Relaxed point defects in V2Mo2C3 (C2/m)

Each is one defect in a periodic cell, named by the atoms that it adds and removes. Nearby atoms may have rearranged, and its site needn't be the most stable one. Unless it was free, the lattice is the bulk crystal's, which may come from another functional.

In in place of one Mo atom (C30InMo19V20), relaxed in r2SCAN:
70
Lattice="-9.7549 0 -0.0154 -4.0446 7.4287 -5.1137 -4.0446 -7.4287 -5.1137" pbc="T T T"
V -14.312 0 -9.661
C -15.563 -1.483 -9.009
C -10.728 0.002 -9.011
C -15.563 1.488 -9.008
Mo -12.018 -1.494 -8.354
Mo -12.018 1.498 -8.354
In -7.531 0.003 -8.145
Mo -14.728 -4.45 -7.028
Mo -9.865 -2.987 -7.005
Mo -14.686 -1.493 -7.021
Mo -9.973 0.002 -6.964
Mo -14.686 1.498 -7.022
Mo -9.865 2.991 -7.006
Mo -14.727 4.454 -7.029
C -11.151 -4.457 -6.353
C -6.268 -2.953 -6.354
C -6.268 2.957 -6.354
C -11.15 4.461 -6.353
C -11.176 -1.517 -6.348
C -6.179 0.002 -6.285
C -11.176 1.521 -6.348
V -12.445 -5.948 -5.7
V -7.58 -4.445 -5.684
V -12.469 -2.968 -5.694
V -12.455 0.002 -5.7
V -12.47 2.971 -5.694
V -7.581 4.449 -5.684
V -12.446 5.952 -5.702
V -7.546 -1.48 -5.636
V -7.545 1.484 -5.636
C -8.908 -5.93 -5.124
C -13.795 -4.47 -5.126
C -8.904 -2.956 -5.128
C -13.787 -1.489 -5.118
C -8.926 0.002 -5.119
C -13.787 1.493 -5.118
C -8.904 2.96 -5.128
C -13.795 4.474 -5.126
C -8.907 5.934 -5.124
V -5.395 -5.948 -4.62
V -10.244 -4.441 -4.555
V -5.378 -2.98 -4.55
V -10.25 -1.495 -4.555
V -10.25 1.499 -4.555
V -5.378 2.984 -4.551
V -10.243 4.446 -4.555
V -5.395 5.951 -4.62
V -5.342 0.002 -4.502
C -6.676 -4.449 -3.887
C -11.558 -2.969 -3.894
C -6.657 -1.486 -3.866
C -11.567 0.002 -3.925
C -6.657 1.49 -3.866
C -11.558 2.973 -3.894
C -6.675 4.453 -3.887
Mo -3.061 -4.476 -3.233
Mo -7.977 -2.96 -3.22
Mo -3.098 -1.477 -3.227
Mo -7.981 0.002 -3.224
Mo -3.098 1.481 -3.227
Mo -7.976 2.964 -3.22
Mo -3.059 4.481 -3.234
Mo -10.723 0.002 -1.955
Mo -5.81 -1.482 -1.896
Mo -5.81 1.486 -1.895
C -2.253 -1.495 -1.258
C -2.253 1.499 -1.258
C -7.111 0.002 -1.24
V -3.554 0.002 -0.58
C -9.771 0.002 -0.131
